Relaxed surfaces of BaCO3 (Pmmn)

Miller indices refer to the conventional cell with roughly a = 5.1 Å, b = 5.5 Å, c = 4.6 Å. A slab's termination, or an adsorbate's site, needn't be the most stable one. Unless it was free, the lattice is the bulk crystal's, which may come from another functional.

A (101) slab (6 Ba, 6 C and 18 O atoms), relaxed in r2SCAN with the first 10 atoms held:
30
Lattice="5.5386 0 0 0 6.9517 0 0 0 25.3597" pbc="T T F"
O 0.269 1.303 11.353
O 2.5 1.303 11.353
C 1.385 1.731 11.833
Ba 1.385 5.569 12.24
O 4.154 5.857 12.562
O 1.385 2.591 12.797
Ba 4.154 2.878 13.12
C 4.154 6.717 13.526
O 3.038 0.193 14.006
O 5.27 0.193 14.006
O 0.272 5.808 7.869
O 2.497 5.808 7.869
C 1.385 6.442 7.98
O 1.385 0.754 8.279
Ba 1.385 3.383 8.455
O 4.154 2.963 9.001
Ba 4.154 0.229 9.458
C 4.154 3.82 9.968
O 3.035 4.246 10.449
O 5.273 4.246 10.449
O 0.266 4.201 14.911
O 2.504 4.201 14.911
C 1.385 4.627 15.392
Ba 1.385 1.267 15.902
O 1.385 5.484 16.359
Ba 4.154 5.064 16.904
O 4.154 0.742 17.08
C 4.154 2.006 17.38
O 3.041 2.64 17.49
O 5.266 2.64 17.49

A (100) slab (6 Ba, 6 C and 18 O atoms), relaxed in r2SCAN:
30
Lattice="4.6271 0 0 0 5.5386 0 0 0 28.7702" pbc="T T F"
O 1.656 3.025 7.882
C 2.284 4.154 7.87
O 3.575 4.154 7.904
O 1.656 5.283 7.882
Ba 4.043 1.385 8.018
O 2.906 0.271 10.496
O 0.969 1.385 10.513
C 2.261 1.385 10.506
O 2.906 2.498 10.496
Ba 0.556 4.154 10.454
Ba 4.054 1.385 13.099
O 1.684 3.038 13.091
C 2.327 4.154 13.081
O 3.619 4.154 13.068
O 1.684 5.27 13.091
O 2.943 0.269 15.68
O 1.009 1.385 15.703
C 2.3 1.385 15.689
O 2.943 2.501 15.68
Ba 0.573 4.154 15.671
Ba 4.072 1.385 18.316
O 1.722 3.04 18.274
C 2.366 4.154 18.265
O 3.658 4.154 18.258
O 1.722 5.268 18.274
Ba 0.584 4.154 20.752
O 2.971 0.256 20.888
O 1.052 1.385 20.866
C 2.343 1.385 20.901
O 2.971 2.514 20.888

A (201) slab (10 Ba, 10 C and 30 O atoms), relaxed in r2SCAN with the first 18 atoms held:
50
Lattice="5.5386 0 0 0 10.6093 0 0 0 26.5589" pbc="T T F"
O 3.038 5.961 11.32
O 5.27 5.961 11.32
O 1.385 1.262 11.659
Ba 4.154 1.639 11.871
Ba 1.385 7.933 12.425
O 4.154 8.31 12.637
O 0.269 3.61 12.976
O 2.5 3.61 12.976
C 1.385 4.171 13.29
C 4.154 9.437 13.268
O 3.038 9.998 13.583
O 5.27 9.998 13.583
O 1.385 5.298 13.922
Ba 4.154 5.675 14.133
Ba 1.385 1.36 14.688
O 4.154 1.737 14.899
O 0.269 7.646 15.239
O 2.5 7.646 15.239
O 4.154 0.202 7.987
Ba 1.385 0.017 8.084
O 0.268 6.21 8.448
O 2.501 6.21 8.448
C 1.385 6.821 8.486
C 4.154 1.369 8.586
O 1.385 8.133 8.654
O 3.033 1.918 8.89
O 5.275 1.918 8.89
Ba 4.154 8.042 9.605
Ba 1.385 4.07 9.914
O 4.154 4.176 10.569
O 0.272 10.174 10.702
O 2.497 10.174 10.702
C 1.385 0.134 11.04
C 4.154 5.346 11.064
C 4.154 2.864 15.519
C 1.385 8.261 15.494
O 3.042 3.434 15.857
O 5.266 3.434 15.857
O 1.385 9.431 15.989
Ba 4.154 9.538 16.645
Ba 1.385 5.565 16.954
O 0.264 1.08 17.669
O 2.506 1.08 17.669
O 4.154 5.475 17.904
C 1.385 1.629 17.972
C 4.154 6.787 18.073
O 3.037 7.398 18.111
O 5.271 7.398 18.111
Ba 4.154 2.981 18.475
O 1.385 2.796 18.572

A (111) slab (8 Ba, 8 C and 24 O atoms), relaxed in r2SCAN with the first 18 atoms held:
40
Lattice="6.9517 0 0 3.0799 6.5269 0 0 0 26.5578" pbc="T T F"
O 4.175 0.847 10.981
Ba 7.153 0.552 11.455
O 5.967 5.663 11.617
C 3.315 0.337 11.8
C 8.301 3.582 11.828
O 8.729 4.783 12.011
Ba 4.462 3.367 12.173
O 7.441 3.072 12.646
O 2.887 1.029 12.797
O 5.649 1.062 13.761
O 4.175 5.546 13.912
Ba 7.153 5.252 14.385
O 2.887 3.836 14.547
C 3.315 5.036 14.73
C 5.221 1.755 14.758
O 5.649 2.956 14.941
Ba 1.382 1.54 15.103
O 4.361 1.245 15.576
O 4.712 4.755 7.853
O 7.312 2.726 8.175
O 5.503 1.377 8.272
Ba 3.089 2.498 8.574
C 6.234 2.319 8.741
C 4.226 5.533 8.727
O 1.767 0.088 9.087
Ba 7.275 5.233 9.196
O 3.128 5.201 9.365
O 5.855 2.916 9.857
O 1.812 2.873 10.862
O 2.852 5.746 15.696
O 5.761 5.703 16.701
O 8.487 3.418 17.193
Ba 4.34 3.386 17.362
O 6.769 2.004 17.471
C 7.39 3.086 17.831
C 5.381 6.3 17.816
Ba 8.527 6.121 17.984
O 3.033 0.714 18.286
O 4.304 5.893 18.383
O 6.904 3.863 18.705
